Relaxed surfaces of Y2Hf2O7 (Fd-3m)

Miller indices refer to the conventional cell with roughly a = 10.4 Å. A slab's termination, or an adsorbate's site, needn't be the most stable one. Unless it was free, the lattice is the bulk crystal's, which may come from another functional.

A (211) slab (16 Hf, 56 O and 16 Y atoms), relaxed in r2SCAN with the first 32 atoms held:
88
Lattice="7.3942 0 0 0 18.112 0 0 0 23.8381" pbc="T T F"
O 1.849 11.542 10.538
O 1.849 16.07 10.538
Hf 1.849 0 10.852
Y 5.546 0 10.852
O 5.546 2.264 10.852
Y 1.849 9.056 10.852
Hf 5.546 9.056 10.852
O 5.546 15.848 10.852
O 1.849 2.042 11.165
O 1.849 6.57 11.165
O 3.968 8.08 11.762
O 7.123 8.08 11.762
O 3.968 12.608 11.762
O 7.123 12.608 11.762
Hf 0 6.037 11.919
Hf 3.697 6.037 11.919
Y 0 15.093 11.919
Y 3.697 15.093 11.919
O 0.271 3.995 12.076
O 3.426 3.995 12.076
O 0.271 17.579 12.076
O 3.426 17.579 12.076
O 5.546 5.504 12.673
O 5.546 10.032 12.673
Hf 1.849 3.019 12.986
Y 5.546 3.019 12.986
O 1.849 9.811 12.986
Y 1.849 12.075 12.986
Hf 5.546 12.075 12.986
O 1.849 14.339 12.986
O 5.546 0.533 13.3
O 5.546 14.117 13.3
O 4.735 7.081 7.58
O 3.451 11.136 7.601
O 0 15.311 7.584
O 2.666 16.487 7.655
Y 3.611 9.132 7.797
Hf 3.801 17.919 7.757
O 5.392 3.699 8.39
O 1.499 12.86 8.421
O 5.298 17.211 8.533
Hf 5.436 5.619 8.63
O 1.946 8.124 8.734
Hf 1.552 14.93 8.684
Y 5.677 14.892 8.828
O 1.814 3.877 8.901
Y 1.832 6.038 9.044
O 5.55 12.505 9.086
O 3.338 0.838 9.347
Hf 3.44 12.201 9.293
O 3.529 14.235 9.256
O 0.207 0.682 9.633
Hf 0.053 12.177 9.737
Y 0.061 2.723 9.798
O 7.02 5.929 9.798
O 3.98 9.754 9.823
Y 3.621 3.02 9.911
O 3.974 5.561 9.936
O 7.018 10.043 9.977
O 0.081 14.251 9.951
O 3.321 2.032 13.861
O 0.277 6.514 13.902
Y 7.318 9.055 13.927
O 3.779 15.935 13.887
O 0.283 2.321 14.015
O 3.323 6.146 14.04
Y 3.758 9.351 14.04
Hf 3.751 18.01 14.101
O 3.904 11.393 14.205
O 7.035 11.237 14.491
Hf 7.137 17.985 14.545
O 7.226 15.952 14.582
Y 5.529 6.037 14.794
O 1.853 17.682 14.752
O 5.511 8.197 14.937
Y 1.98 15.295 15.01
O 5.643 3.95 15.104
Hf 1.739 6.456 15.208
Hf 5.249 15.257 15.154
O 1.601 12.976 15.305
O 1.695 8.376 15.448
O 5.196 17.327 15.417
Y 7.308 2.943 16.041
Hf 0.104 12.268 16.081
O 7.148 0.939 16.237
O 6.363 13.7 16.183
O 1.038 4.994 16.258
O 3.697 14.876 16.254

A (211) slab with OH added as an adsorbate (1 H, 16 Hf, 57 O and 16 Y atoms, net moment 1 μB), relaxed in r2SCAN with the first 46 atoms held:
90
Lattice="7.3942 0 0 0 18.112 0 0 0 23.8381" pbc="T T F"
O 4.735 7.081 6.33
O 0 15.311 6.334
O 3.451 11.136 6.351
O 2.666 16.487 6.405
Y 3.611 9.132 6.547
Hf 3.801 17.919 6.507
O 5.392 3.699 7.14
O 1.499 12.86 7.171
O 5.298 17.211 7.283
Hf 5.436 5.619 7.38
Hf 1.552 14.93 7.434
O 1.946 8.124 7.484
Y 5.677 14.892 7.578
O 1.814 3.877 7.651
Y 1.832 6.038 7.794
O 5.55 12.505 7.836
Hf 3.44 12.201 8.043
O 3.529 14.235 8.006
O 3.338 0.838 8.097
O 0.207 0.682 8.383
Y 0.061 2.723 8.548
O 7.02 5.929 8.548
Hf 0.053 12.177 8.487
O 3.98 9.754 8.573
Y 3.621 3.02 8.661
O 3.974 5.561 8.686
O 7.018 10.043 8.727
O 0.081 14.251 8.701
O 1.849 11.542 9.288
O 1.849 16.07 9.288
Hf 1.849 0 9.602
Y 5.546 0 9.602
O 5.546 2.264 9.602
Y 1.849 9.056 9.602
Hf 5.546 9.056 9.602
O 5.546 15.848 9.602
O 1.849 2.042 9.915
O 1.849 6.57 9.915
O 3.968 8.08 10.512
O 7.123 8.08 10.512
O 3.968 12.608 10.512
O 7.123 12.608 10.512
Hf 0 6.037 10.669
Hf 3.697 6.037 10.669
Y 0 15.093 10.669
Y 3.697 15.093 10.669
O 0.33 4.067 10.708
O 3.537 17.796 10.696
O 3.458 4.022 10.789
O 0.406 17.613 10.959
O 5.545 5.625 11.336
O 5.576 10.068 11.292
Y 2.03 12.118 11.543
O 1.774 9.817 11.647
O 1.88 14.348 11.642
Hf 1.908 2.998 11.739
Hf 5.432 12.158 11.747
Y 5.521 2.86 11.772
O 5.66 0.665 11.851
O 5.51 14.125 12.236
O 3.475 2.018 12.578
O 0.307 2.087 12.623
Y 7.293 9.1 12.617
O 3.834 16.037 12.585
O 0.21 6.59 12.669
Y 3.695 9.235 12.716
Hf 3.859 18.104 12.74
O 3.416 6.373 12.762
O 3.838 11.36 12.846
Hf 7.285 18.011 13.025
O 7.312 15.977 13.143
O 6.878 11.298 13.323
O 1.717 4.288 13.391
Y 5.515 6.112 13.478
O 1.953 17.774 13.48
O 5.507 8.258 13.668
Y 2.035 15.312 13.703
O 5.866 3.982 13.812
Hf 1.727 6.347 13.861
Hf 5.335 15.368 13.922
O 1.829 8.306 14.036
O 1.634 13.051 13.993
O 5.387 17.502 14.029
Y 0.243 3.133 14.529
Hf 0.108 12.398 14.775
O 0.118 0.906 14.95
O 6.472 13.928 15.004
O 3.752 15.055 14.987
O 0.711 5.514 15.519
H 0.505 5.969 16.338

A (211) slab with OH added as an adsorbate (1 H, 16 Hf, 57 O and 16 Y atoms, net moment 1 μB), relaxed in r2SCAN with the first 46 atoms held:
90
Lattice="7.3942 0 0 0 18.112 0 0 0 23.8381" pbc="T T F"
O 4.735 7.081 6.33
O 0 15.311 6.334
O 3.451 11.136 6.351
O 2.666 16.487 6.405
Y 3.611 9.132 6.547
Hf 3.801 17.919 6.507
O 5.392 3.699 7.14
O 1.499 12.86 7.171
O 5.298 17.211 7.283
Hf 5.436 5.619 7.38
Hf 1.552 14.93 7.434
O 1.946 8.124 7.484
Y 5.677 14.892 7.578
O 1.814 3.877 7.651
Y 1.832 6.038 7.794
O 5.55 12.505 7.836
Hf 3.44 12.201 8.043
O 3.529 14.235 8.006
O 3.338 0.838 8.097
O 0.207 0.682 8.383
Y 0.061 2.723 8.548
O 7.02 5.929 8.548
Hf 0.053 12.177 8.487
O 3.98 9.754 8.573
Y 3.621 3.02 8.661
O 3.974 5.561 8.686
O 7.018 10.043 8.727
O 0.081 14.251 8.701
O 1.849 11.542 9.288
O 1.849 16.07 9.288
Hf 1.849 0 9.602
Y 5.546 0 9.602
O 5.546 2.264 9.602
Y 1.849 9.056 9.602
Hf 5.546 9.056 9.602
O 5.546 15.848 9.602
O 1.849 2.042 9.915
O 1.849 6.57 9.915
O 3.968 8.08 10.512
O 7.123 8.08 10.512
O 3.968 12.608 10.512
O 7.123 12.608 10.512
Hf 0 6.037 10.669
Hf 3.697 6.037 10.669
Y 0 15.093 10.669
Y 3.697 15.093 10.669
O 3.535 17.817 10.696
O 3.427 4.008 10.792
O 0.385 4.076 10.755
O 0.415 17.667 10.966
O 5.581 10.075 11.281
O 5.556 5.595 11.357
O 1.781 9.813 11.646
Y 2.039 12.109 11.551
O 1.878 14.356 11.639
Hf 1.88 2.934 11.689
Y 5.46 2.874 11.77
Hf 5.429 12.152 11.751
O 5.657 0.671 11.868
O 5.508 14.129 12.232
O 3.446 2.011 12.578
O 0.316 6.616 12.58
Y 7.291 9.112 12.602
O 3.833 16.045 12.579
O 0.278 2.189 12.679
Y 3.697 9.194 12.717
O 3.372 6.334 12.779
O 3.844 11.342 12.84
Hf 3.85 18.095 12.756
Hf 7.275 18.032 13.046
O 7.302 16.004 13.127
O 6.88 11.312 13.317
O 1.942 17.787 13.478
Y 5.685 6.09 13.591
O 5.522 8.244 13.614
O 2.034 4.125 13.709
Y 2.025 15.318 13.694
H 2.934 3.784 13.829
O 5.613 3.87 13.77
Hf 5.333 15.359 13.922
Hf 1.667 6.416 13.95
O 1.641 13.05 13.977
O 1.803 8.349 14.097
O 5.374 17.497 14.05
Y 0.035 3.236 14.586
Hf 0.121 12.399 14.771
O 7.338 0.973 14.963
O 0.151 5.539 14.982
O 6.492 13.939 14.994
O 3.744 15.043 14.97

A (211) slab with OH added as an adsorbate (1 H, 16 Hf, 57 O and 16 Y atoms, net moment 1 μB), relaxed in r2SCAN with the first 46 atoms held:
90
Lattice="7.3942 0 0 0 18.112 0 0 0 23.8381" pbc="T T F"
O 4.735 7.081 6.33
O 0 15.311 6.334
O 3.451 11.136 6.351
O 2.666 16.487 6.405
Y 3.611 9.132 6.547
Hf 3.801 17.919 6.507
O 5.392 3.699 7.14
O 1.499 12.86 7.171
O 5.298 17.211 7.283
Hf 5.436 5.619 7.38
Hf 1.552 14.93 7.434
O 1.946 8.124 7.484
Y 5.677 14.892 7.578
O 1.814 3.877 7.651
Y 1.832 6.038 7.794
O 5.55 12.505 7.836
Hf 3.44 12.201 8.043
O 3.529 14.235 8.006
O 3.338 0.838 8.097
O 0.207 0.682 8.383
Y 0.061 2.723 8.548
O 7.02 5.929 8.548
Hf 0.053 12.177 8.487
O 3.98 9.754 8.573
Y 3.621 3.02 8.661
O 3.974 5.561 8.686
O 7.018 10.043 8.727
O 0.081 14.251 8.701
O 1.849 11.542 9.288
O 1.849 16.07 9.288
Hf 1.849 0 9.602
Y 5.546 0 9.602
O 5.546 2.264 9.602
Y 1.849 9.056 9.602
Hf 5.546 9.056 9.602
O 5.546 15.848 9.602
O 1.849 2.042 9.915
O 1.849 6.57 9.915
O 3.968 8.08 10.512
O 7.123 8.08 10.512
O 3.968 12.608 10.512
O 7.123 12.608 10.512
Hf 0 6.037 10.669
Hf 3.697 6.037 10.669
Y 0 15.093 10.669
Y 3.697 15.093 10.669
O 0.412 4.088 10.716
O 3.556 17.805 10.709
O 3.426 4.012 10.783
O 0.423 17.695 10.948
O 5.543 5.589 11.328
O 5.544 10.098 11.276
Y 2.002 12.131 11.544
Hf 1.907 2.904 11.629
O 1.792 9.834 11.639
Hf 5.462 12.178 11.746
O 1.854 14.359 11.65
Y 5.483 2.881 11.84
O 5.683 0.735 11.946
O 5.581 14.195 12.135
O 3.433 2.048 12.611
O 3.803 15.977 12.631
O 0.355 2.316 12.741
O 0.259 6.479 12.675
Y 7.29 9.19 12.655
Y 3.7 9.348 12.747
O 3.338 6.1 12.776
Hf 3.831 18.082 12.776
O 3.843 11.445 12.867
Hf 7.273 0.051 13.228
O 6.951 11.345 13.207
O 7.287 16.051 13.217
O 1.955 17.758 13.45
Y 5.527 6.08 13.479
O 5.477 8.231 13.571
Y 1.941 15.346 13.688
O 5.727 3.976 13.846
Hf 5.443 15.375 13.843
Hf 1.764 6.468 13.919
O 1.83 8.402 14.046
O 5.299 17.45 14.046
O 1.588 13.245 14.186
Y 0.024 3.056 14.779
Hf 0.004 12.435 14.827
O 7.272 1.016 14.949
O 1.162 5.008 15.046
O 6.159 13.918 15.006
O 3.746 15.395 15.149
O 0.221 11.29 16.398
H 0.885 10.984 17.011

A (211) slab (16 Hf, 56 O and 16 Y atoms), relaxed in r2SCAN with the first 46 atoms held:
88
Lattice="7.3942 0 0 0 18.112 0 0 0 23.8381" pbc="T T F"
O 4.735 7.081 6.33
O 0 15.311 6.334
O 3.451 11.136 6.351
O 2.666 16.487 6.405
Y 3.611 9.132 6.547
Hf 3.801 17.919 6.507
O 5.392 3.699 7.14
O 1.499 12.86 7.171
O 5.298 17.211 7.283
Hf 5.436 5.619 7.38
Hf 1.552 14.93 7.434
O 1.946 8.124 7.484
Y 5.677 14.892 7.578
O 1.814 3.877 7.651
Y 1.832 6.038 7.794
O 5.55 12.505 7.836
Hf 3.44 12.201 8.043
O 3.529 14.235 8.006
O 3.338 0.838 8.097
O 0.207 0.682 8.383
Y 0.061 2.723 8.548
O 7.02 5.929 8.548
Hf 0.053 12.177 8.487
O 3.98 9.754 8.573
Y 3.621 3.02 8.661
O 3.974 5.561 8.686
O 7.018 10.043 8.727
O 0.081 14.251 8.701
O 1.849 11.542 9.288
O 1.849 16.07 9.288
Hf 1.849 0 9.602
Y 5.546 0 9.602
O 5.546 2.264 9.602
Y 1.849 9.056 9.602
Hf 5.546 9.056 9.602
O 5.546 15.848 9.602
O 1.849 2.042 9.915
O 1.849 6.57 9.915
O 3.968 8.08 10.512
O 7.123 8.08 10.512
O 3.968 12.608 10.512
O 7.123 12.608 10.512
Hf 0 6.037 10.669
Hf 3.697 6.037 10.669
Y 0 15.093 10.669
Y 3.697 15.093 10.669
O 0.422 4.101 10.716
O 3.558 17.868 10.694
O 3.421 4.025 10.785
O 0.426 17.683 10.954
O 5.543 5.601 11.336
O 5.555 10.082 11.286
Hf 1.918 2.896 11.633
Y 2.018 12.148 11.551
O 1.867 14.363 11.623
O 1.774 9.822 11.653
Hf 5.444 12.196 11.746
Y 5.508 2.866 11.848
O 5.703 0.729 11.958
O 5.551 14.158 12.193
O 3.452 2.072 12.619
Y 7.27 9.131 12.617
O 3.837 16.035 12.554
O 0.358 2.357 12.742
O 0.249 6.525 12.677
Y 3.707 9.33 12.717
O 3.33 6.15 12.783
Hf 3.845 18.096 12.783
O 3.841 11.415 12.859
Hf 7.274 18.089 13.238
O 6.845 11.277 13.324
O 7.295 16.036 13.27
Y 5.518 6.068 13.486
O 1.975 17.758 13.456
O 5.467 8.232 13.611
Y 2.021 15.354 13.692
O 5.725 3.981 13.862
Hf 1.748 6.492 13.931
O 1.586 13.051 13.924
Hf 5.31 15.374 13.927
O 1.778 8.428 14.114
O 5.283 17.451 14.076
Y 0.03 3.034 14.776
Hf 0.102 12.384 14.772
O 7.28 1.004 14.946
O 6.425 13.877 14.984
O 3.715 15.015 14.964
O 1.145 5.039 15.057

A (211) slab (16 Hf, 56 O and 16 Y atoms), relaxed in HSE06+D4 with the first 46 atoms held:
88
Lattice="7.3942 0 0 0 18.112 0 0 0 23.8381" pbc="T T F"
O 4.735 7.081 6.33
O 0 15.311 6.334
O 3.451 11.136 6.351
O 2.666 16.487 6.405
Y 3.611 9.132 6.547
Hf 3.801 17.919 6.507
O 5.392 3.699 7.14
O 1.499 12.86 7.171
O 5.298 17.211 7.283
Hf 5.436 5.619 7.38
Hf 1.552 14.93 7.434
O 1.946 8.124 7.484
Y 5.677 14.892 7.578
O 1.814 3.877 7.651
Y 1.832 6.038 7.794
O 5.55 12.505 7.836
Hf 3.44 12.201 8.043
O 3.529 14.235 8.006
O 3.338 0.838 8.097
O 0.207 0.682 8.383
Y 0.061 2.723 8.548
O 7.02 5.929 8.548
Hf 0.053 12.177 8.487
O 3.98 9.754 8.573
Y 3.621 3.02 8.661
O 3.974 5.561 8.686
O 7.018 10.043 8.727
O 0.081 14.251 8.701
O 1.849 11.542 9.288
O 1.849 16.07 9.288
Hf 1.849 0 9.602
Y 5.546 0 9.602
O 5.546 2.264 9.602
Y 1.849 9.056 9.602
Hf 5.546 9.056 9.602
O 5.546 15.848 9.602
O 1.849 2.042 9.915
O 1.849 6.57 9.915
O 3.968 8.08 10.512
O 7.123 8.08 10.512
O 3.968 12.608 10.512
O 7.123 12.608 10.512
Hf 0 6.037 10.669
Hf 3.697 6.037 10.669
Y 0 15.093 10.669
Y 3.697 15.093 10.669
O 0.441 4.112 10.699
O 3.562 17.871 10.68
O 3.43 4.022 10.774
O 0.422 17.684 10.948
O 5.542 5.608 11.321
O 5.555 10.081 11.279
Y 2.027 12.148 11.528
Hf 1.918 2.904 11.621
O 1.773 9.823 11.638
O 1.871 14.36 11.599
Hf 5.443 12.19 11.735
Y 5.491 2.854 11.832
O 5.696 0.728 11.935
O 5.539 14.153 12.18
O 3.833 16.037 12.533
O 3.451 2.065 12.597
Y 7.27 9.133 12.599
O 0.351 2.365 12.707
O 0.244 6.511 12.668
Y 3.712 9.333 12.687
O 3.329 6.14 12.769
O 3.836 11.405 12.833
Hf 3.844 18.093 12.761
O 7.296 16.023 13.224
Hf 7.274 18.077 13.198
O 6.838 11.266 13.318
O 1.973 17.745 13.425
Y 5.516 6.068 13.457
O 5.463 8.223 13.57
Y 2.02 15.356 13.654
O 5.719 3.985 13.824
Hf 1.747 6.483 13.916
O 1.577 13.057 13.89
Hf 5.306 15.369 13.903
O 5.293 17.44 14.036
O 1.767 8.417 14.084
Y 0.015 3.03 14.729
Hf 0.099 12.395 14.743
O 7.276 1.011 14.898
O 3.703 15.013 14.923
O 1.145 5.015 15.017
O 6.423 13.882 14.967

A (211) slab with OH added as an adsorbate (1 H, 16 Hf, 57 O and 16 Y atoms, net moment 1 μB), relaxed in HSE06+D4 with the first 46 atoms held:
90
Lattice="7.3942 0 0 0 18.112 0 0 0 23.8381" pbc="T T F"
O 4.735 7.081 6.33
O 0 15.311 6.334
O 3.451 11.136 6.351
O 2.666 16.487 6.405
Y 3.611 9.132 6.547
Hf 3.801 17.919 6.507
O 5.392 3.699 7.14
O 1.499 12.86 7.171
O 5.298 17.211 7.283
Hf 5.436 5.619 7.38
Hf 1.552 14.93 7.434
O 1.946 8.124 7.484
Y 5.677 14.892 7.578
O 1.814 3.877 7.651
Y 1.832 6.038 7.794
O 5.55 12.505 7.836
Hf 3.44 12.201 8.043
O 3.529 14.235 8.006
O 3.338 0.838 8.097
O 0.207 0.682 8.383
Y 0.061 2.723 8.548
O 7.02 5.929 8.548
Hf 0.053 12.177 8.487
O 3.98 9.754 8.573
Y 3.621 3.02 8.661
O 3.974 5.561 8.686
O 7.018 10.043 8.727
O 0.081 14.251 8.701
O 1.849 11.542 9.288
O 1.849 16.07 9.288
Hf 1.849 0 9.602
Y 5.546 0 9.602
O 5.546 2.264 9.602
Y 1.849 9.056 9.602
Hf 5.546 9.056 9.602
O 5.546 15.848 9.602
O 1.849 2.042 9.915
O 1.849 6.57 9.915
O 3.968 8.08 10.512
O 7.123 8.08 10.512
O 3.968 12.608 10.512
O 7.123 12.608 10.512
Hf 0 6.037 10.669
Hf 3.697 6.037 10.669
Y 0 15.093 10.669
Y 3.697 15.093 10.669
O 0.336 4.071 10.701
O 3.541 17.806 10.682
O 3.463 4.019 10.779
O 0.392 17.609 10.944
O 5.544 5.639 11.319
O 5.577 10.069 11.286
Y 2.039 12.123 11.518
O 1.771 9.822 11.632
O 1.885 14.349 11.618
Hf 1.908 3.001 11.727
Hf 5.434 12.159 11.736
O 5.66 0.671 11.832
Y 5.505 2.848 11.758
O 5.507 14.121 12.226
O 3.479 2.02 12.559
O 0.311 2.085 12.622
Y 7.288 9.111 12.593
O 3.843 16.042 12.558
O 0.206 6.59 12.661
Y 3.695 9.25 12.692
Hf 3.855 18.103 12.722
O 3.419 6.352 12.751
O 3.832 11.358 12.822
Hf 7.294 18.003 12.983
O 7.313 15.972 13.111
O 6.871 11.294 13.316
O 1.706 4.291 13.371
Y 5.513 6.125 13.445
O 1.951 17.765 13.434
O 5.503 8.26 13.627
Y 2.041 15.329 13.662
O 5.864 4 13.776
Hf 1.73 6.351 13.842
Hf 5.332 15.375 13.9
O 1.843 8.303 14.005
O 1.619 13.075 13.964
O 5.4 17.502 13.994
Y 0.227 3.162 14.49
Hf 0.1 12.421 14.746
O 0.087 0.931 14.966
O 6.455 13.939 14.993
O 3.738 15.077 14.951
O 0.724 5.517 15.502
H 0.515 5.963 16.321

A (211) slab with OH added as an adsorbate (1 H, 16 Hf, 57 O and 16 Y atoms, net moment 1 μB), relaxed in HSE06+D4 with the first 46 atoms held:
90
Lattice="7.3942 0 0 0 18.112 0 0 0 23.8381" pbc="T T F"
O 4.735 7.081 6.33
O 0 15.311 6.334
O 3.451 11.136 6.351
O 2.666 16.487 6.405
Y 3.611 9.132 6.547
Hf 3.801 17.919 6.507
O 5.392 3.699 7.14
O 1.499 12.86 7.171
O 5.298 17.211 7.283
Hf 5.436 5.619 7.38
Hf 1.552 14.93 7.434
O 1.946 8.124 7.484
Y 5.677 14.892 7.578
O 1.814 3.877 7.651
Y 1.832 6.038 7.794
O 5.55 12.505 7.836
Hf 3.44 12.201 8.043
O 3.529 14.235 8.006
O 3.338 0.838 8.097
O 0.207 0.682 8.383
Y 0.061 2.723 8.548
O 7.02 5.929 8.548
Hf 0.053 12.177 8.487
O 3.98 9.754 8.573
Y 3.621 3.02 8.661
O 3.974 5.561 8.686
O 7.018 10.043 8.727
O 0.081 14.251 8.701
O 1.849 11.542 9.288
O 1.849 16.07 9.288
Hf 1.849 0 9.602
Y 5.546 0 9.602
O 5.546 2.264 9.602
Y 1.849 9.056 9.602
Hf 5.546 9.056 9.602
O 5.546 15.848 9.602
O 1.849 2.042 9.915
O 1.849 6.57 9.915
O 3.968 8.08 10.512
O 7.123 8.08 10.512
O 3.968 12.608 10.512
O 7.123 12.608 10.512
Hf 0 6.037 10.669
Hf 3.697 6.037 10.669
Y 0 15.093 10.669
Y 3.697 15.093 10.669
O 0.431 4.099 10.699
O 3.559 17.801 10.696
O 3.436 4.008 10.772
O 0.421 17.7 10.943
O 5.543 5.598 11.312
O 5.547 10.098 11.269
Y 2.016 12.131 11.52
Hf 1.906 2.911 11.618
O 1.789 9.838 11.625
O 1.857 14.356 11.626
Hf 5.464 12.175 11.735
Y 5.464 2.867 11.824
O 5.672 0.732 11.92
O 5.571 14.194 12.114
O 3.43 2.039 12.588
Y 7.284 9.199 12.633
O 3.798 15.973 12.617
O 0.347 2.314 12.703
O 0.256 6.462 12.668
Y 3.699 9.352 12.724
O 3.338 6.085 12.763
O 3.838 11.437 12.842
Hf 3.828 18.075 12.754
Hf 7.273 0.042 13.187
O 6.935 11.338 13.203
O 7.287 16.036 13.169
Y 5.525 6.079 13.45
O 1.952 17.742 13.42
O 5.475 8.224 13.528
Y 1.935 15.339 13.648
O 5.727 3.981 13.805
Hf 5.444 15.374 13.813
Hf 1.766 6.459 13.902
O 1.836 8.391 14.011
O 5.313 17.439 14.002
O 1.578 13.25 14.147
Y 0.01 3.047 14.732
Hf 0.006 12.439 14.806
O 7.265 1.019 14.901
O 1.167 4.979 15.001
O 6.164 13.92 14.971
O 3.728 15.379 15.132
O 0.233 11.292 16.373
H 0.885 11.02 17.011
